Relaxed structures from a DFT study of SiH3N(CH3)2 adsorbed on Ni-terminated δ-Ni2Si(100) (axes b < a < c)

They can include metastable forms and reference structures, such as a clean host or a free molecule. Learned potentials proposed many of the starting structures, and made any amorphous part.

A slab (C2H9NNi48Si25), relaxed in rev-vdW-DF2 with the first 32 atoms held:
85
Lattice="10.2355 0 0 -0.551 10.2207 0 0 0 25" pbc="T T F"
Ni 0.311 1.679 6
Ni 7.85 4.234 6
Ni 5.154 6.789 6
Ni 2.457 9.344 6
Ni 4.737 0.949 6.646
Ni 2.041 3.504 6.646
Ni 9.58 6.059 6.646
Ni 6.883 8.614 6.646
Si 9.008 0.055 6.872
Si 6.311 2.61 6.872
Si 3.615 5.165 6.872
Si 0.918 7.72 6.872
Si 2.542 1.332 7.232
Si -0.155 3.887 7.232
Si 7.384 6.443 7.232
Si 4.687 8.998 7.232
Ni 8.507 2.226 7.459
Ni 5.81 4.782 7.459
Ni 3.114 7.337 7.459
Ni 0.417 9.892 7.459
Ni 6.777 0.401 8.104
Ni 4.081 2.956 8.104
Ni 1.384 5.511 8.104
Ni 8.923 8.067 8.104
Ni 0.762 2.154 8.508
Ni 8.3 4.709 8.508
Ni 5.604 7.264 8.508
Ni 2.907 9.819 8.508
Ni 9.268 0.329 9.154
Ni 6.571 2.884 9.154
Ni 3.874 5.439 9.154
Ni 1.178 7.994 9.154
Si 2.276 3.772 9.235
Si 5.008 1.216 9.325
Si 9.83 6.338 9.41
Si 7.154 8.884 9.368
Si 6.065 5.051 9.699
Si 8.713 2.481 9.817
Si 3.34 7.587 9.775
Si 0.648 10.127 9.794
Ni 2.795 1.592 9.887
Ni 0.049 4.121 9.948
Ni 4.935 9.247 9.919
Ni 7.628 6.69 9.979
Ni 7.212 0.829 10.537
Ni 9.337 8.506 10.54
Ni 4.631 3.41 10.61
Ni 1.726 5.98 10.566
Ni 5.229 6.787 11.023
Ni 2.531 9.427 11.017
Ni 0.324 1.67 11.077
Ni 7.672 4.296 11.152
Ni 2.025 3.461 11.421
Ni 4.73 0.981 11.558
Ni 6.86 8.6 11.604
Ni 9.577 5.935 11.675
Si 3.638 5.155 11.757
Si 2.489 1.28 12.187
Ni 8.466 2.224 12.226
Ni 3.102 7.36 12.157
Si 4.682 9.031 12.242
Ni 0.422 9.781 12.23
Si 8.968 -0.001 12.296
Si 6.21 2.629 12.295
Si -0.085 3.815 12.307
Si 7.35 6.41 12.315
Si 0.846 7.535 12.34
Ni 5.68 4.869 12.772
Ni 6.748 0.413 12.892
Ni 3.901 2.949 12.917
Ni 8.888 8.014 12.89
Ni 1.678 5.323 13.012
H 3.907 2.719 14.427
H 2.129 5.715 14.448
H 4.198 7.21 14.382
Si 3.262 4.389 14.516
N 4.904 5.232 14.69
C 4.826 6.649 15.093
H 5.832 7.097 15.091
H 5.845 3.453 15.392
C 5.785 4.518 15.649
H 6.796 4.95 15.601
H 2.845 4.082 15.927
H 4.386 6.743 16.104
H 5.402 4.622 16.681

A slab (C2H9NNi48Si25), relaxed in rev-vdW-DF2 with the first 32 atoms held:
85
Lattice="10.2355 0 0 -0.551 10.2207 0 0 0 25" pbc="T T F"
Ni 0.311 1.679 6
Ni 7.85 4.234 6
Ni 5.154 6.789 6
Ni 2.457 9.344 6
Ni 4.737 0.949 6.646
Ni 2.041 3.504 6.646
Ni 9.58 6.059 6.646
Ni 6.883 8.614 6.646
Si 9.008 0.055 6.872
Si 6.311 2.61 6.872
Si 3.615 5.165 6.872
Si 0.918 7.72 6.872
Si 2.542 1.332 7.232
Si -0.155 3.887 7.232
Si 7.384 6.443 7.232
Si 4.687 8.998 7.232
Ni 8.507 2.226 7.459
Ni 5.81 4.782 7.459
Ni 3.114 7.337 7.459
Ni 0.417 9.892 7.459
Ni 6.777 0.401 8.104
Ni 4.081 2.956 8.104
Ni 1.384 5.511 8.104
Ni 8.923 8.067 8.104
Ni 0.762 2.154 8.508
Ni 8.3 4.709 8.508
Ni 5.604 7.264 8.508
Ni 2.907 9.819 8.508
Ni 9.268 0.329 9.154
Ni 6.571 2.884 9.154
Ni 3.874 5.439 9.154
Ni 1.178 7.994 9.154
Si 2.312 3.77 9.319
Si 9.82 6.328 9.267
Si 5.006 1.217 9.37
Si 7.129 8.893 9.387
Si 3.37 7.605 9.687
Si 8.738 2.47 9.789
Si 6.019 5.038 9.816
Si 0.647 10.14 9.768
Ni 2.785 1.575 9.931
Ni 0.104 4.151 9.889
Ni 7.594 6.68 9.946
Ni 4.93 9.244 9.983
Ni 7.199 0.841 10.538
Ni 4.523 3.378 10.536
Ni 9.265 8.532 10.549
Ni 1.932 5.982 10.623
Ni 0.368 1.755 11.02
Ni 2.523 9.303 11.028
Ni 7.887 4.254 11.061
Ni 4.956 6.846 11.17
Ni 2.048 3.511 11.544
Ni 9.574 6.014 11.472
Ni 4.704 0.917 11.605
Ni 6.863 8.512 11.644
Si 0.884 7.686 11.82
Ni 0.407 9.909 12.136
Ni 8.495 2.153 12.225
Si -0.175 3.836 12.197
Ni 5.795 4.769 12.215
Si 2.536 1.348 12.264
Si 6.254 2.539 12.287
Si 3.546 5.165 12.282
Si 7.441 6.406 12.297
Si 4.637 8.954 12.329
Si 8.377 10.14 12.284
Ni 2.951 7.411 12.798
Ni 6.736 0.341 12.887
Ni 4.049 2.96 12.894
Ni 1.302 5.436 12.954
Ni 9.103 7.993 12.985
H 2.706 8.104 14.21
H 0.84 5.307 14.424
Si 1.49 6.932 14.566
H 0.771 9.768 14.735
N -0.117 7.833 14.799
H 9.054 6.06 15.304
C 0.127 9.171 15.4
H 9.408 9.704 15.523
C 9.251 7.054 15.724
H 8.293 7.581 15.847
H 1.953 6.745 15.981
H 0.613 9.072 16.389
H 9.726 6.945 16.717

A slab (C2H9NNi48Si25), relaxed in rev-vdW-DF2 with the first 32 atoms held:
85
Lattice="10.2355 0 0 -0.551 10.2207 0 0 0 25" pbc="T T F"
Ni 0.311 1.679 6
Ni 7.85 4.234 6
Ni 5.154 6.789 6
Ni 2.457 9.344 6
Ni 4.737 0.949 6.646
Ni 2.041 3.504 6.646
Ni 9.58 6.059 6.646
Ni 6.883 8.614 6.646
Si 9.008 0.055 6.872
Si 6.311 2.61 6.872
Si 3.615 5.165 6.872
Si 0.918 7.72 6.872
Si 2.542 1.332 7.232
Si -0.155 3.887 7.232
Si 7.384 6.443 7.232
Si 4.687 8.998 7.232
Ni 8.507 2.226 7.459
Ni 5.81 4.782 7.459
Ni 3.114 7.337 7.459
Ni 0.417 9.892 7.459
Ni 6.777 0.401 8.104
Ni 4.081 2.956 8.104
Ni 1.384 5.511 8.104
Ni 8.923 8.067 8.104
Ni 0.762 2.154 8.508
Ni 8.3 4.709 8.508
Ni 5.604 7.264 8.508
Ni 2.907 9.819 8.508
Ni 9.268 0.329 9.154
Ni 6.571 2.884 9.154
Ni 3.874 5.439 9.154
Ni 1.178 7.994 9.154
Si 2.301 3.771 9.305
Si 9.834 6.34 9.319
Si 5.003 1.216 9.358
Si 7.139 8.893 9.361
Si 3.358 7.597 9.719
Si 8.739 2.472 9.79
Si 6.038 5.021 9.788
Si 0.649 10.126 9.796
Ni 2.773 1.567 9.927
Ni 0.095 4.156 9.906
Ni 7.611 6.689 9.93
Ni 4.924 9.249 9.947
Ni 7.201 0.846 10.535
Ni 4.515 3.357 10.543
Ni 9.315 8.526 10.53
Ni 1.858 6.046 10.636
Ni 0.345 1.723 11.049
Ni 7.899 4.277 11.046
Ni 5.097 6.829 11.045
Ni 2.497 9.262 11.078
Ni 2.008 3.493 11.523
Ni 9.577 6.041 11.541
Ni 4.677 0.909 11.592
Ni 6.846 8.562 11.594
Si 3.558 5.11 12.047
Ni 8.47 2.195 12.227
Si -0.176 3.87 12.226
Ni 5.797 4.758 12.197
Si 0.878 7.659 12.18
Ni 0.386 9.871 12.207
Si 2.512 1.331 12.261
Si 6.228 2.525 12.272
Si 7.383 6.415 12.26
Si 4.656 8.964 12.275
Si 8.377 10.194 12.29
Ni 3.126 7.294 12.66
Ni 6.727 0.353 12.884
Ni 4.033 2.964 12.909
Ni 8.911 8.015 12.883
Ni 1.34 5.466 12.996
H 3.601 7.666 14.087
H 4.199 3.53 14.618
H 1.173 5.291 14.55
Si 2.47 6.408 14.703
H 5.638 5.664 15.036
H 2.509 3.579 15.325
C 3.531 3.943 15.476
N 3.595 5.368 15.561
H 1.865 7.359 15.682
C 4.926 5.873 15.865
H 4.903 6.96 16.024
H 3.968 3.466 16.37
H 5.318 5.399 16.781

A slab (C2H9NNi48Si25), relaxed in rev-vdW-DF2 with the first 32 atoms held:
85
Lattice="10.2355 0 0 -0.551 10.2207 0 0 0 25" pbc="T T F"
Ni 0.311 1.679 6
Ni 7.85 4.234 6
Ni 5.154 6.789 6
Ni 2.457 9.344 6
Ni 4.737 0.949 6.646
Ni 2.041 3.504 6.646
Ni 9.58 6.059 6.646
Ni 6.883 8.614 6.646
Si 9.008 0.055 6.872
Si 6.311 2.61 6.872
Si 3.615 5.165 6.872
Si 0.918 7.72 6.872
Si 2.542 1.332 7.232
Si -0.155 3.887 7.232
Si 7.384 6.443 7.232
Si 4.687 8.998 7.232
Ni 8.507 2.226 7.459
Ni 5.81 4.782 7.459
Ni 3.114 7.337 7.459
Ni 0.417 9.892 7.459
Ni 6.777 0.401 8.104
Ni 4.081 2.956 8.104
Ni 1.384 5.511 8.104
Ni 8.923 8.067 8.104
Ni 0.762 2.154 8.508
Ni 8.3 4.709 8.508
Ni 5.604 7.264 8.508
Ni 2.907 9.819 8.508
Ni 9.268 0.329 9.154
Ni 6.571 2.884 9.154
Ni 3.874 5.439 9.154
Ni 1.178 7.994 9.154
Si 9.832 6.326 9.258
Si 7.133 8.896 9.349
Si 4.999 1.222 9.35
Si 2.309 3.772 9.354
Si 8.731 2.458 9.793
Si 6.034 5.018 9.795
Si 3.342 7.569 9.791
Si 0.639 10.135 9.781
Ni 2.779 1.579 9.936
Ni 0.081 4.129 9.897
Ni 7.611 6.691 9.9
Ni 4.92 9.246 9.933
Ni 7.197 0.841 10.542
Ni 4.504 3.395 10.541
Ni 1.817 5.919 10.566
Ni 9.29 8.524 10.569
Ni 0.365 1.737 11.029
Ni 5.184 6.833 11.047
Ni 2.502 9.381 11.04
Ni 7.879 4.252 11.07
Ni 9.56 6.037 11.451
Ni 4.724 0.931 11.58
Ni 2.007 3.509 11.596
Ni 6.876 8.572 11.589
Si 0.877 7.694 11.971
Ni 8.502 2.166 12.232
Si -0.182 3.88 12.221
Ni 5.767 4.761 12.232
Si 7.385 6.41 12.21
Ni 0.389 9.895 12.199
Si 2.533 1.331 12.265
Si 6.265 2.547 12.286
Si 3.521 5.087 12.3
Ni 3.092 7.303 12.257
Si 4.674 8.976 12.262
Si 8.38 10.155 12.328
Ni 6.737 0.357 12.902
Ni 4.055 2.916 12.903
Ni 1.242 5.573 12.982
Ni 8.981 7.961 12.969
H 1.573 6.159 14.333
H 8.777 5.01 14.612
Si -0.184 5.792 14.748
N 9.405 7.51 14.888
H 1.098 8.418 14.903
H 7.424 6.859 15.316
C 0.165 8.441 15.48
H -0.23 9.468 15.459
C 8.173 7.554 15.716
H 7.755 8.573 15.693
H 0.286 5.47 16.143
H 0.377 8.157 16.527
H 8.399 7.283 16.764

A slab (C2H9NNi48Si25), relaxed in rev-vdW-DF2 with the first 32 atoms held:
85
Lattice="10.2355 0 0 -0.551 10.2207 0 0 0 25" pbc="T T F"
Ni 0.311 1.679 6
Ni 7.85 4.234 6
Ni 5.154 6.789 6
Ni 2.457 9.344 6
Ni 4.737 0.949 6.646
Ni 2.041 3.504 6.646
Ni 9.58 6.059 6.646
Ni 6.883 8.614 6.646
Si 9.008 0.055 6.872
Si 6.311 2.61 6.872
Si 3.615 5.165 6.872
Si 0.918 7.72 6.872
Si 2.542 1.332 7.232
Si -0.155 3.887 7.232
Si 7.384 6.443 7.232
Si 4.687 8.998 7.232
Ni 8.507 2.226 7.459
Ni 5.81 4.782 7.459
Ni 3.114 7.337 7.459
Ni 0.417 9.892 7.459
Ni 6.777 0.401 8.104
Ni 4.081 2.956 8.104
Ni 1.384 5.511 8.104
Ni 8.923 8.067 8.104
Ni 0.762 2.154 8.508
Ni 8.3 4.709 8.508
Ni 5.604 7.264 8.508
Ni 2.907 9.819 8.508
Ni 9.268 0.329 9.154
Ni 6.571 2.884 9.154
Ni 3.874 5.439 9.154
Ni 1.178 7.994 9.154
Si 7.132 8.884 9.266
Si 4.981 1.235 9.377
Si 2.305 3.77 9.377
Si 9.855 6.328 9.354
Si 8.723 2.48 9.777
Si 6.041 5.024 9.793
Si 3.336 7.569 9.793
Si 0.657 10.13 9.78
Ni 0.083 4.138 9.939
Ni 7.638 6.699 9.884
Ni 4.912 9.248 9.902
Ni 2.772 1.575 9.986
Ni 4.501 3.407 10.539
Ni 1.819 5.933 10.545
Ni 7.137 0.869 10.57
Ni 9.413 8.489 10.619
Ni 0.345 1.725 10.991
Ni 7.895 4.286 11.042
Ni 2.495 9.381 11.008
Ni 5.177 6.815 11.062
Ni 6.847 8.585 11.466
Ni 4.733 0.907 11.633
Ni 2.015 3.479 11.619
Ni 9.558 6.06 11.596
Si 8.988 0.033 11.845
Ni 8.488 2.22 12.22
Ni 5.793 4.74 12.24
Si 7.361 6.426 12.174
Ni 3.071 7.32 12.229
Si 4.672 8.976 12.23
Si 2.547 1.33 12.338
Si 6.253 2.52 12.327
Si -0.162 3.879 12.277
Si 3.554 5.109 12.317
Si 0.828 7.666 12.307
Ni 0.399 9.892 12.337
Ni 4.067 2.945 12.909
Ni 1.348 5.494 12.914
Ni 6.841 0.302 12.986
Ni 8.794 8.082 13.003
H 1.723 0.459 13.527
Si 8.052 9.961 14.265
H 6.962 0.027 14.555
H 6.209 7.728 14.721
N 8.243 8.29 14.943
H 9.386 0.614 15.185
H 7.277 6.456 15.379
C 7.058 7.535 15.389
H 0.007 8.678 15.538
H 9.673 7.015 15.841
C 9.381 8.077 15.858
H 6.782 7.835 16.416
H 9.104 8.358 16.89
